Relaxed structures: Pnnm In4Se3(010) on P-4m2 AlInAs2(100) [zincblende (110)]

1 cell of In4Se3(010) on 2 of AlInAs2(100), with [001] along [010]; the film is strained by +1.3% and −4.7% in the plane and +1.9% along its normal. The learned potential PET-MAD placed the film on the substrate, for up to three pairs of terminations. DFT then relaxed up to 6 Å on each side of the interface, with the rest of the substrate held and the rest of the film rigid, and the same atoms of each slab alone.

The interface (12 Al, 24 As, 36 In and 18 Se atoms), relaxed in r2SCAN+rVV10:
90
Lattice="4.1398 0 0 0 11.7964 0 0 0 64" pbc="T T F"
As 2.068 4.077 6.894
As 2.068 9.975 6.894
In 4.138 5.458 7.549
In 4.138 11.357 7.549
As 0.001 1.599 9.14
Al 2.072 2.947 9.076
As 0.001 7.498 9.14
Al 2.072 8.846 9.076
As 2.074 4.267 11.198
In 0.004 5.884 11.236
As 2.074 10.165 11.198
In 0.004 11.782 11.236
As 0 1.601 13.281
Al 2.07 2.949 13.281
As 0 7.499 13.281
Al 2.07 8.847 13.281
In 0 0 15.351
As 2.07 4.297 15.351
In 0 5.898 15.351
As 2.07 10.195 15.351
As 0 1.601 17.421
Al 2.07 2.949 17.421
As 0 7.499 17.421
Al 2.07 8.847 17.421
In 0 0 19.491
As 2.07 4.297 19.491
In 0 5.898 19.491
As 2.07 10.195 19.491
As 0 1.601 21.561
Al 2.07 2.949 21.561
As 0 7.499 21.561
Al 2.07 8.847 21.561
In 0 0 23.631
As 2.07 4.297 23.631
In 0 5.898 23.631
As 2.07 10.195 23.631
Al 2.065 2.91 25.663
As 4.136 7.506 25.708
Al 2.066 8.864 25.691
As 4.135 1.55 25.758
As 2.069 4.33 27.684
In 0.001 5.923 27.796
As 2.062 10.205 27.755
In 4.131 0.039 27.959
Al 2.058 2.628 29.413
Al 2.031 8.728 29.727
As 4.104 7.358 29.984
As 4.128 1.558 30.181
Se 2.074 10.444 31.443
In 1.196 5.588 31.825
In 0.008 10.045 33.011
Se 0.035 7.479 33.83
In 0.022 11.315 35.449
In 2.077 7.519 35.626
Se 0.042 4.08 35.904
Se 2.093 9.955 36.635
In 0.03 1.765 37.058
In 2.117 5.271 37.218
Se 2.099 1.56 38.77
In 0.035 10.368 39.049
Se 0.034 7.52 39.142
In 2.101 4.079 39.715
In 2.104 7.444 40.815
Se 0.031 4.006 41.387
In 0.034 1.148 41.472
Se 2.099 9.961 41.772
In 2.107 6.007 43.181
In 0.028 9.767 43.502
Se 2.102 1.449 43.894
Se 0.035 7.349 44.502
In 2.107 3.862 44.903
In 0.033 0.123 45.218
Se 0.038 4.058 46.632
In 2.103 7.048 46.92
Se 2.103 9.898 47.024
In 0.034 1.541 47.591
In 0.032 9.969 48.694
Se 2.104 1.616 49.261
In 2.102 4.473 49.341
Se 0.039 7.454 49.645
In 0.039 11.209 51.158
In 2.107 7.686 51.371
Se 0.036 4.161 51.802
Se 2.109 10.039 52.461
In 0.035 1.692 52.703
In 2.107 5.472 53.042
Se 2.104 1.611 54.5
In 2.101 4.181 55.499
In 0.033 1.09 56.802
Se 0.032 3.959 57.111

The strained slab of Pnnm In4Se3(010) alone (24 In and 18 Se atoms), relaxed in r2SCAN+rVV10:
42
Lattice="4.1398 0 0 0 11.7964 0 0 0 40.32" pbc="T T F"
Se 2.094 9.88 7.266
In 2.095 7.024 7.565
In 0.024 10.071 8.878
Se 0.025 7.487 9.845
In 0.025 11.372 11.319
In 2.095 7.569 11.65
Se 0.026 4.107 11.886
Se 2.095 10.033 12.538
In 0.024 1.775 13.009
In 2.096 5.281 13.19
Se 2.094 1.556 14.726
In 0.029 10.364 15.005
Se 0.028 7.515 15.097
In 2.095 4.074 15.671
In 2.099 7.44 16.77
Se 0.025 4.002 17.343
In 0.028 1.143 17.427
Se 2.093 9.957 17.727
In 2.101 6.002 19.136
In 0.022 9.763 19.457
Se 2.096 1.445 19.849
Se 0.029 7.345 20.457
In 2.101 3.857 20.859
In 0.027 0.118 21.174
Se 0.032 4.053 22.588
In 2.097 7.043 22.876
Se 2.097 9.893 22.979
In 0.028 1.536 23.547
In 0.026 9.965 24.65
Se 2.098 1.611 25.216
In 2.096 4.469 25.297
Se 0.033 7.449 25.601
In 0.033 11.205 27.113
In 2.101 7.682 27.327
Se 0.03 4.157 27.757
Se 2.103 10.034 28.416
In 0.029 1.687 28.659
In 2.101 5.467 28.997
Se 2.099 1.606 30.455
In 2.095 4.177 31.454
In 0.027 1.085 32.757
Se 0.026 3.955 33.066

The interface (12 Al, 24 As, 36 In and 18 Se atoms), relaxed in r2SCAN+rVV10:
90
Lattice="4.1398 0 0 0 11.7964 0 0 0 64" pbc="T T F"
As 4.136 1.471 6.73
As 4.136 7.369 6.73
Al 2.066 2.555 7.473
Al 2.066 8.454 7.473
In 0.002 0.035 8.961
In 0.002 5.933 8.961
As 2.07 4.321 9.14
As 2.07 10.22 9.14
As 0 1.577 11.127
As 0 7.475 11.127
Al 2.07 2.933 11.182
Al 2.07 8.831 11.182
In 0 0 13.225
As 2.07 4.297 13.225
In 0 5.898 13.225
As 2.07 10.195 13.225
As 0 1.601 15.295
Al 2.07 2.949 15.295
As 0 7.499 15.295
Al 2.07 8.847 15.295
In 0 0 17.365
As 2.07 4.297 17.365
In 0 5.898 17.365
As 2.07 10.195 17.365
As 0 1.601 19.435
Al 2.07 2.949 19.435
As 0 7.499 19.435
Al 2.07 8.847 19.435
In 0 0 21.505
As 2.07 4.297 21.505
In 0 5.898 21.505
As 2.07 10.195 21.505
As 0 1.601 23.575
Al 2.07 2.949 23.575
As 0 7.499 23.575
Al 2.07 8.847 23.575
In 0.006 0.007 25.643
In 0.007 5.89 25.637
As 2.076 10.201 25.638
As 2.077 4.283 25.663
As 0.01 1.608 27.708
As 0.016 7.532 27.723
Al 2.086 8.882 27.727
Al 2.082 2.986 27.8
In 0.029 5.526 29.366
In 4.119 11.686 29.672
As 2.046 10.05 29.878
As 2.099 4.14 29.99
Se 0.097 1.548 31.713
In 3.879 8.557 31.652
In 2.174 0.923 33.2
Se 2.24 10.102 33.811
In 2.206 2.1 35.665
In 0.144 10.108 35.651
Se 2.237 6.684 36.025
Se 0.139 0.706 36.8
In 2.224 4.385 37.207
In 0.172 7.89 37.323
Se 0.153 4.216 38.912
In 2.228 1.228 39.191
Se 2.228 10.176 39.284
In 0.155 6.735 39.858
In 0.159 10.101 40.957
Se 2.224 6.663 41.529
In 2.228 3.804 41.614
Se 0.153 0.822 41.914
In 0.161 8.663 43.323
In 2.222 0.628 43.644
Se 0.156 4.106 44.036
Se 2.229 10.006 44.644
In 0.161 6.518 45.045
In 2.227 2.779 45.361
Se 2.232 6.714 46.775
In 0.157 9.704 47.062
Se 0.157 0.758 47.166
In 2.228 4.197 47.733
In 2.226 0.829 48.837
Se 0.158 4.272 49.403
In 0.156 7.13 49.483
Se 2.232 10.111 49.787
In 2.233 2.069 51.3
In 0.161 10.342 51.513
Se 2.23 6.818 51.944
Se 0.163 0.899 52.603
In 2.229 4.348 52.846
In 0.161 8.128 53.184
Se 0.159 4.267 54.642
In 0.155 6.838 55.641
In 2.227 3.747 56.944
Se 2.226 6.616 57.253
